Relaxed structures from a DFT study of Al on Si's site next to C on O's site in SiO2 (P3221)

They can include metastable forms, forms that only their symmetry keeps from distorting, and reference structures, such as a clean host or a free molecule. Many lattices were held, and may come from another functional. Learned potentials proposed many of the starting structures, and made any amorphous part.

A supercell with the defect (1 Al, 1 C, 47 O and 23 Si atoms, charge +1), relaxed in r2SCAN:
72
Lattice="0 -8.5203 -5.416 0 8.5203 -5.416 9.8384 0 -5.416" pbc="T T T"
O 8.468 0.805 -13.94
O 6.571 -1.006 -13.501
O 8.858 3.262 -13.31
Si 7.49 0.108 -12.805
Si 9.403 -4.298 -12.487
O 6.495 1.193 -12.136
O 8.903 5.506 -12.057
O 8.397 -3.151 -11.994
O 8.37 -0.56 -11.614
O 2.997 -0.765 -11.469
O 5.804 3.59 -11.482
Si 8.578 -1.982 -10.874
Si 6.377 2.198 -10.868
Si 3.569 -2.104 -10.776
Si 8.654 6.486 -10.806
O 7.841 2.452 -10.259
O 3.252 2.662 -10.295
O 7.64 -5.842 -10.236
O 5.014 -1.774 -10.128
O 7.608 5.794 -9.792
O 7.539 -2.292 -9.69
O 5.476 1.615 -9.65
O 2.617 -2.657 -9.584
Si 8.703 -6.239 -9.133
Si 3.986 1.97 -9.076
Si 6.252 6.287 -9.078
Si 6.085 -2.209 -9.008
Si 8.713 1.893 -9.021
Si 1.22 -2.32 -8.849
O 3.262 0.628 -8.518
O 5.65 -3.673 -8.408
O 8.112 0.551 -8.355
O 1.022 4.86 -8.28
O 5.609 5.041 -8.305
O 0.741 -3.643 -8.002
O 8.689 3.035 -7.868
O 1.394 -1.106 -7.807
O 6.174 -1.149 -7.785
O 3.995 3.009 -7.836
O 3.734 -5.506 -7.649
Si 2.39 0.049 -7.287
Si 4.838 -4.283 -7.166
Si 7.163 -0.02 -7.166
Si 0.001 4.316 -7.158
Si 4.724 4.286 -7.197
O 1.605 -7.224 -6.924
O 1.493 1.203 -6.596
O 3.838 -3.193 -6.537
O 6.267 1.165 -6.513
O 3.667 5.294 -6.519
Al 2.378 -5.827 -6.302
O 3.362 -0.589 -6.162
O 8.09 -0.637 -5.981
O 5.687 3.735 -6.026
O 0.788 3.628 -5.929
C 0.555 -5.242 -5.725
Si 3.805 -1.962 -5.457
Si 1.333 2.219 -5.356
Si 6.183 2.344 -5.418
O 0.237 -2.086 -4.861
O 5.253 -1.718 -4.819
O 0.285 -5.932 -4.672
O 2.764 2.452 -4.628
O 0.178 6.69 -4.56
O 2.771 -2.438 -4.324
O 0.346 1.633 -4.215
O 5.284 1.915 -4.141
Si 1.313 -2.296 -3.67
Si 3.805 1.893 -3.547
O 3.499 0.423 -2.975
O 1.284 -1.051 -2.654
Si 2.324 -0.062 -1.927

A supercell with the defect (1 Al, 1 C, 47 O and 23 Si atoms, charge +1), relaxed in HSE06:
72
Lattice="0 -8.5203 -5.416 0 8.5203 -5.416 9.8384 0 -5.416" pbc="T T T"
O 8.489 0.813 -13.929
O 6.591 -0.991 -13.525
O 8.875 3.271 -13.322
Si 7.507 0.106 -12.809
Si 9.408 -4.295 -12.487
O 6.517 1.185 -12.133
O 8.401 -3.164 -11.978
O 8.92 5.5 -12.05
O 8.376 -0.576 -11.625
O 3.001 -0.782 -11.478
O 5.804 3.575 -11.497
Si 8.57 -1.988 -10.87
Si 6.374 2.19 -10.874
Si 3.564 -2.112 -10.772
Si 8.652 6.482 -10.81
O 3.242 2.685 -10.287
O 7.634 -5.853 -10.219
O 7.82 2.461 -10.243
O 4.991 -1.768 -10.103
O 7.588 5.796 -9.817
O 7.515 -2.287 -9.703
O 5.456 1.605 -9.676
O 2.594 -2.663 -9.6
Si 8.71 -6.238 -9.131
Si 3.984 1.982 -9.083
Si 6.25 6.298 -9.083
Si 6.076 -2.204 -9.001
Si 8.704 1.901 -9.02
Si 1.212 -2.315 -8.85
O 3.253 0.653 -8.517
O 5.646 -3.665 -8.4
O 8.107 0.565 -8.349
O 1.035 4.869 -8.272
O 5.621 5.064 -8.288
O 0.739 -3.627 -7.991
O 8.702 3.041 -7.871
O 1.402 -1.096 -7.822
O 6.183 -1.146 -7.783
O 4.022 3.019 -7.847
O 3.735 -5.507 -7.649
Si 2.395 0.052 -7.292
Si 4.837 -4.288 -7.167
Si 7.17 -0.02 -7.164
Si 0.015 4.315 -7.16
Si 4.744 4.288 -7.194
O 1.62 -7.234 -6.919
O 1.5 1.19 -6.582
O 3.844 -3.202 -6.531
O 6.277 1.156 -6.499
O 3.688 5.281 -6.503
Al 2.379 -5.835 -6.297
O 3.371 -0.601 -6.186
O 8.104 -0.643 -5.995
O 5.708 3.724 -6.037
O 0.794 3.614 -5.939
C 0.554 -5.253 -5.73
Si 3.8 -1.966 -5.464
Si 1.327 2.21 -5.352
Si 6.186 2.338 -5.414
O 0.215 -2.088 -4.839
O 5.233 -1.716 -4.807
O 0.279 -5.936 -4.687
O 2.746 2.444 -4.609
O 0.158 6.692 -4.544
O 2.751 -2.433 -4.347
O 0.326 1.633 -4.226
O 5.269 1.924 -4.15
Si 1.308 -2.291 -3.671
Si 3.8 1.894 -3.542
O 3.511 0.425 -2.967
O 1.295 -1.045 -2.661
Si 2.337 -0.067 -1.928

A supercell with the defect (1 Al, 1 C, 47 O and 23 Si atoms, charge +1), relaxed in PBEsol:
72
Lattice="0 -8.5203 -5.416 0 8.5203 -5.416 9.8384 0 -5.416" pbc="T T T"
O 8.446 0.785 -13.961
O 6.545 -1.028 -13.475
O 8.846 3.242 -13.284
Si 7.473 0.102 -12.802
Si 9.836 4.317 -12.569
Si 9.399 -4.311 -12.472
O 6.471 1.198 -12.143
O 8.889 5.521 -12.078
O 8.379 -3.148 -12.009
O 8.376 -0.545 -11.606
O 5.816 3.614 -11.471
O 2.968 -0.737 -11.437
Si 8.585 -1.982 -10.879
Si 6.379 2.204 -10.864
Si 3.566 -2.09 -10.775
Si 8.659 6.49 -10.803
O 7.65 -5.809 -10.254
O 7.861 2.457 -10.275
O 3.27 2.685 -10.303
O 5.031 -1.756 -10.154
O 7.63 5.778 -9.773
O 7.56 -2.294 -9.672
O 2.642 -2.673 -9.564
O 5.491 1.614 -9.63
Si 8.691 -6.244 -9.129
Si 3.985 1.969 -9.076
Si 6.254 6.27 -9.079
Si 6.088 -2.205 -9.013
Si 8.72 1.881 -9.024
Si 1.228 -2.336 -8.841
O 3.255 0.609 -8.545
O 5.652 -3.679 -8.423
O 8.119 0.524 -8.371
O 1.026 4.837 -8.289
O 5.597 5.005 -8.332
O 0.753 -3.67 -7.995
O 8.674 3.017 -7.855
O 6.155 -1.151 -7.773
O 1.379 -1.117 -7.787
O 3.963 2.989 -7.808
O 3.741 -5.508 -7.654
Si 2.385 0.05 -7.292
Si 4.84 -4.278 -7.167
Si 7.161 -0.018 -7.166
Si 4.7 4.287 -7.198
O 1.59 -7.195 -6.949
O 1.479 1.221 -6.623
O 3.812 -3.192 -6.546
O 6.262 1.187 -6.536
O 3.641 5.324 -6.548
Al 2.38 -5.8 -6.311
O 3.364 -0.567 -6.15
O 8.088 -0.619 -5.963
O 5.661 3.762 -6.002
O 0.788 3.651 -5.903
C 0.555 -5.252 -5.709
Si 3.809 -1.956 -5.457
Si 1.338 2.222 -5.358
Si 6.181 2.358 -5.421
O 0.259 -2.098 -4.886
O 5.278 -1.716 -4.843
O 0.298 -5.946 -4.657
O 2.786 2.453 -4.646
O 0.202 6.691 -4.572
O 2.795 -2.436 -4.296
O 0.365 1.615 -4.207
O 5.309 1.892 -4.127
Si 1.317 -2.301 -3.667
Si 3.813 1.879 -3.547
O 3.506 0.4 -2.973
O 1.257 -1.053 -2.641
Si 2.309 -0.054 -1.923

A supercell with the defect (1 Al, 1 C, 47 O and 23 Si atoms, charge +1), relaxed in RPBE:
72
Lattice="0 -8.5203 -5.416 0 8.5203 -5.416 9.8384 0 -5.416" pbc="T T T"
O 8.417 0.748 -13.967
O 6.487 -1.05 -13.423
O 8.817 3.208 -13.262
Si 7.434 0.096 -12.784
Si 9.805 4.312 -12.577
Si 9.405 -4.308 -12.482
O 6.43 1.21 -12.143
O 8.843 5.517 -12.092
O 8.401 -3.127 -12.019
O 8.349 -0.522 -11.574
O 5.808 3.643 -11.454
O 3.008 -0.704 -11.413
Si 8.607 -1.969 -10.87
Si 6.365 2.22 -10.857
Si 3.607 -2.074 -10.776
Si 8.678 6.504 -10.81
O 7.644 -5.81 -10.25
O 7.86 2.473 -10.286
O 3.257 2.699 -10.285
O 5.093 -1.749 -10.181
O 7.664 5.816 -9.738
O 7.613 -2.332 -9.641
O 5.487 1.619 -9.613
O 2.697 -2.667 -9.547
Si 8.676 -6.27 -9.123
Si 3.97 1.965 -9.063
Si 6.253 6.266 -9.072
Si 6.122 -2.22 -9.013
Si 8.719 1.888 -9.032
Si 1.253 -2.346 -8.859
O 3.245 0.589 -8.549
O 5.658 -3.696 -8.434
O 8.129 0.515 -8.39
O 5.603 4.962 -8.369
O 0.769 -3.694 -8.024
O 8.654 3.022 -7.853
O 6.169 -1.165 -7.764
O 1.355 -1.127 -7.788
O 3.931 2.98 -7.783
O 3.729 -5.51 -7.655
Si 2.36 0.049 -7.291
Si 4.831 -4.268 -7.169
Si 7.174 -0.016 -7.171
Si 4.697 4.284 -7.207
O 1.561 -7.217 -6.93
O 1.443 1.238 -6.651
O 3.801 -3.166 -6.566
O 6.254 1.188 -6.554
O 3.649 5.352 -6.571
Al 2.368 -5.822 -6.299
O 3.333 -0.548 -6.122
O 8.122 -0.588 -5.96
O 5.659 3.77 -5.999
O 0.782 3.68 -5.901
C 0.548 -5.257 -5.706
Si 3.808 -1.947 -5.45
Si 1.333 2.239 -5.373
Si 6.175 2.355 -5.427
O 0.3 -2.047 -4.906
O 5.291 -1.705 -4.852
O 0.294 -5.972 -4.654
O 2.794 2.466 -4.672
O 0.258 6.681 -4.626
O 2.818 -2.454 -4.269
O 0.371 1.621 -4.21
O 5.306 1.866 -4.133
Si 1.325 -2.309 -3.662
Si 3.804 1.874 -3.559
O 3.483 0.392 -2.988
O 0.988 -3.708 -2.906
O 1.252 -1.091 -2.592
Si 2.306 -0.064 -1.906
